Relaxed structures: Pnma GeSe(001) on I-42m Cu2ZnGeS4(001)

2 cells of GeSe(001) on 3 of Cu2ZnGeS4(001), with [010] along [110]; the film is strained by +2.4% and −1.7% in the plane and +0.6% along its normal. The learned potential PET-MAD placed the film on the substrate, for up to three pairs of terminations. DFT then relaxed up to 6 Å on each side of the interface, with the rest of the substrate held and the rest of the film rigid, and the same atoms of each slab alone.

The interface (30 Cu, 55 Ge, 60 S, 40 Se and 15 Zn atoms), relaxed in r2SCAN+rVV10:
200
Lattice="5.2623 5.2623 0 -10.5246 5.2623 0 0 0 64" pbc="T T F"
Cu -7.902 5.267 7.208
Cu -2.64 5.267 7.208
Cu 2.623 5.267 7.208
S 1.218 1.538 7.466
S -6.493 3.737 7.465
S -1.231 3.737 7.465
S -4.044 6.801 7.466
S 1.218 6.801 7.466
S -6.493 8.999 7.465
Zn -0.003 0.003 8.799
Ge -2.634 2.635 8.843
Ge 2.628 2.635 8.843
Zn -5.266 5.266 8.799
Zn -0.003 5.266 8.799
Ge -2.634 7.897 8.843
S -1.363 1.348 10.196
S -3.903 3.926 10.196
S 1.36 3.926 10.196
S -6.626 6.61 10.196
S -1.363 6.61 10.196
S -3.903 9.189 10.196
Cu -5.258 2.632 11.473
Cu 0.004 2.632 11.473
Cu -7.892 5.265 11.5
Cu -2.63 5.265 11.5
Cu 2.633 5.265 11.5
Cu -5.258 7.895 11.473
S 1.276 1.276 12.793
S -6.538 3.986 12.793
S -1.276 3.986 12.793
S 3.986 3.986 12.793
S -3.986 6.538 12.793
S 1.276 6.538 12.793
Ge 0 0 14.139
Zn -2.631 2.631 14.139
Zn 2.631 2.631 14.139
Ge -5.262 5.262 14.139
Ge 0 5.262 14.139
Zn -2.631 7.894 14.139
S -1.276 1.276 15.484
S -3.986 3.986 15.484
S 1.276 3.986 15.484
S -6.538 6.538 15.484
S -1.276 6.538 15.484
S -3.986 9.249 15.484
Cu -5.262 2.631 16.784
Cu 0 2.631 16.784
Cu -7.894 5.262 16.784
Cu -2.631 5.262 16.784
Cu 2.631 5.262 16.784
Cu -5.262 7.893 16.784
S 1.355 1.355 18.083
S -6.617 3.907 18.083
S -1.355 3.907 18.083
S 3.907 3.907 18.083
S -3.907 6.617 18.083
S 1.355 6.617 18.083
Zn 0 0 19.429
Ge -2.631 2.631 19.429
Ge 2.631 2.631 19.429
Zn -5.262 5.262 19.429
Zn 0 5.262 19.429
Ge -2.631 7.894 19.429
S -1.355 1.355 20.774
S -3.907 3.907 20.774
S 1.355 3.907 20.774
S -6.617 6.617 20.774
S -1.355 6.617 20.774
S -3.907 9.17 20.774
Cu -5.262 2.631 22.074
Cu 0 2.631 22.074
Cu -7.894 5.262 22.074
Cu -2.631 5.262 22.074
Cu 2.631 5.262 22.074
Cu -5.262 7.893 22.074
S 1.276 1.276 23.373
S -6.538 3.986 23.373
S -1.276 3.986 23.373
S 3.986 3.986 23.373
S -3.986 6.538 23.373
S 1.276 6.538 23.373
Ge 0 0 24.719
Zn -2.631 2.631 24.719
Zn 2.631 2.631 24.719
Ge -5.262 5.262 24.719
Ge 0 5.262 24.719
Zn -2.631 7.894 24.719
S -1.276 1.276 26.064
S -3.986 3.986 26.064
S 1.276 3.986 26.064
S -6.538 6.538 26.064
S -1.276 6.538 26.064
S -3.986 9.249 26.064
Cu -5.266 2.634 27.376
Cu 0.016 2.616 27.375
Cu -7.882 5.25 27.352
Cu -2.638 5.269 27.354
Cu 2.629 5.265 27.36
Cu -5.265 7.896 27.371
S -1.347 3.927 28.638
S -6.636 3.904 28.674
S 3.899 3.913 28.665
S -9.149 6.592 28.661
S -3.923 6.595 28.662
S 1.364 6.617 28.663
Ge -2.62 2.662 29.989
Zn -5.287 5.271 30.048
Zn -0.014 5.264 30.029
Ge -7.872 7.872 30.02
Ge -2.659 7.874 30.018
Zn -5.232 10.484 30.031
S -1.251 1.456 31.328
S 1.215 3.704 31.366
S -3.998 3.802 31.356
S -1.279 6.729 31.355
S -6.48 6.78 31.436
S -4.044 8.984 31.431
Cu -7.882 5.24 31.747
Cu 2.338 5.46 31.838
Cu -2.623 5.249 32.273
Ge -1.206 3.861 33.608
Ge 1.214 6.602 33.649
Se -5.668 3.012 34.688
Se -3.046 5.638 34.704
Se -2.062 2.023 35.07
Se 0.584 4.661 35.172
Ge -0.231 0.188 35.319
Ge 2.405 2.834 35.33
Ge -4.102 4.055 36.424
Ge -1.473 6.709 36.419
Se 0.956 1.628 37.038
Se -5.871 5.817 37.015
Se -3.235 8.466 37.012
Se 3.608 4.265 37.05
Ge -0.858 3.441 37.711
Ge 1.794 6.071 37.72
Ge -4.731 7.316 38.741
Ge -7.363 4.69 38.753
Se -1.933 1.897 39.421
Se 0.694 4.528 39.399
Se -5.61 2.937 39.476
Se -2.979 5.568 39.476
Ge -0.169 0.136 39.964
Ge 2.462 2.767 39.964
Ge -4.119 4.081 41.2
Ge -1.488 6.712 41.2
Se 0.969 1.626 41.686
Se 3.6 4.257 41.686
Se -5.899 5.844 41.782
Se -3.268 8.476 41.782
Ge -0.815 3.383 42.26
Ge 1.816 6.014 42.26
Ge -7.392 4.702 43.501
Ge -4.761 7.333 43.501
Se -1.951 1.896 43.981
Se 0.681 4.527 43.981
Se -5.61 2.937 44.077
Se -2.979 5.568 44.077
Ge -0.169 0.136 44.564
Ge 2.462 2.767 44.564
Ge -4.119 4.081 45.8
Ge -1.488 6.712 45.8
Se 0.969 1.626 46.286
Se 3.6 4.257 46.286
Se -5.899 5.844 46.382
Se -3.268 8.476 46.382
Ge -0.815 3.383 46.861
Ge 1.816 6.014 46.861
Ge -7.392 4.702 48.101
Ge -4.761 7.333 48.101
Se -1.951 1.896 48.581
Se 0.681 4.527 48.581
Se -5.61 2.937 48.677
Se -2.979 5.568 48.677
Ge -0.169 0.136 49.164
Ge 2.462 2.767 49.164
Ge -4.119 4.081 50.4
Ge -1.488 6.712 50.4
Se 0.969 1.626 50.886
Se 3.6 4.257 50.886
Se -5.899 5.844 50.982
Se -3.268 8.476 50.982
Ge -0.789 3.372 51.588
Ge 1.842 6.003 51.588
Ge -7.434 4.749 52.674
Ge -4.803 7.38 52.674
Se -1.9 1.853 53.295
Se -5.637 2.959 53.321
Se 0.731 4.484 53.295
Se -3.006 5.59 53.321
Ge -0.123 0.074 53.868
Ge 2.508 2.705 53.868
Ge -4.141 4.096 55.01
Ge -1.51 6.727 55.01
Se -5.958 5.909 55.442
Se -3.327 8.54 55.442
Se 0.958 1.623 55.577
Se 3.59 4.254 55.577
Ge -7.985 5.308 56.832
Ge -5.354 7.939 56.832

The strained slab of Pnma GeSe(001) alone (40 Ge and 40 Se atoms), relaxed in r2SCAN+rVV10:
80
Lattice="5.2623 5.2623 0 -10.5246 5.2623 0 0 0 38.4" pbc="T T F"
Ge -1.405 3.977 7.564
Ge 1.227 6.608 7.564
Se -5.632 2.937 8.789
Se -3.001 5.568 8.79
Se -2.034 1.975 8.985
Se 0.598 4.607 8.985
Ge -0.211 0.154 9.353
Ge 2.42 2.785 9.352
Ge -4.079 4.013 10.515
Ge -1.448 6.645 10.515
Se -5.855 5.789 11.049
Se -3.224 8.42 11.049
Se 0.946 1.628 11.061
Se 3.577 4.259 11.061
Ge -0.864 3.435 11.706
Ge 1.767 6.065 11.706
Ge -7.368 4.671 12.772
Ge -4.737 7.302 12.772
Se -1.948 1.887 13.403
Se 0.683 4.519 13.404
Se -5.618 2.922 13.484
Se -2.986 5.553 13.484
Ge -0.177 0.121 13.971
Ge 2.455 2.752 13.971
Ge -4.127 4.066 15.207
Ge -1.495 6.697 15.207
Se 0.962 1.61 15.693
Se 3.593 4.242 15.693
Se -5.906 5.829 15.789
Se -3.275 8.46 15.789
Ge -0.823 3.368 16.268
Ge 1.808 5.999 16.268
Ge -7.4 4.687 17.508
Ge -4.769 7.318 17.508
Se -1.958 1.881 17.988
Se 0.673 4.512 17.988
Se -5.618 2.922 18.084
Se -2.986 5.553 18.084
Ge -0.177 0.121 18.571
Ge 2.455 2.752 18.571
Ge -4.127 4.066 19.807
Ge -1.495 6.697 19.807
Se 0.962 1.61 20.293
Se 3.593 4.242 20.293
Se -5.906 5.829 20.39
Se -3.275 8.46 20.39
Ge -0.823 3.368 20.868
Ge 1.808 5.999 20.868
Ge -7.4 4.687 22.108
Ge -4.769 7.318 22.108
Se -1.958 1.881 22.588
Se 0.673 4.512 22.588
Se -5.618 2.922 22.684
Se -2.986 5.553 22.684
Ge -0.177 0.121 23.171
Ge 2.455 2.752 23.171
Ge -4.127 4.066 24.407
Ge -1.495 6.697 24.407
Se 0.962 1.61 24.893
Se 3.593 4.242 24.893
Se -5.906 5.829 24.99
Se -3.275 8.46 24.99
Ge -0.797 3.357 25.595
Ge 1.834 5.988 25.595
Ge -7.441 4.734 26.681
Ge -4.81 7.365 26.681
Se -1.908 1.837 27.302
Se -5.644 2.944 27.328
Se 0.724 4.469 27.302
Se -3.013 5.575 27.328
Ge 2.501 2.69 27.876
Ge 5.132 5.322 27.876
Ge -4.149 4.081 29.017
Ge -1.518 6.712 29.017
Se -5.965 5.894 29.45
Se -3.334 8.525 29.45
Se 0.951 1.608 29.584
Se 3.582 4.239 29.584
Ge -7.993 5.292 30.839
Ge -5.362 7.924 30.839
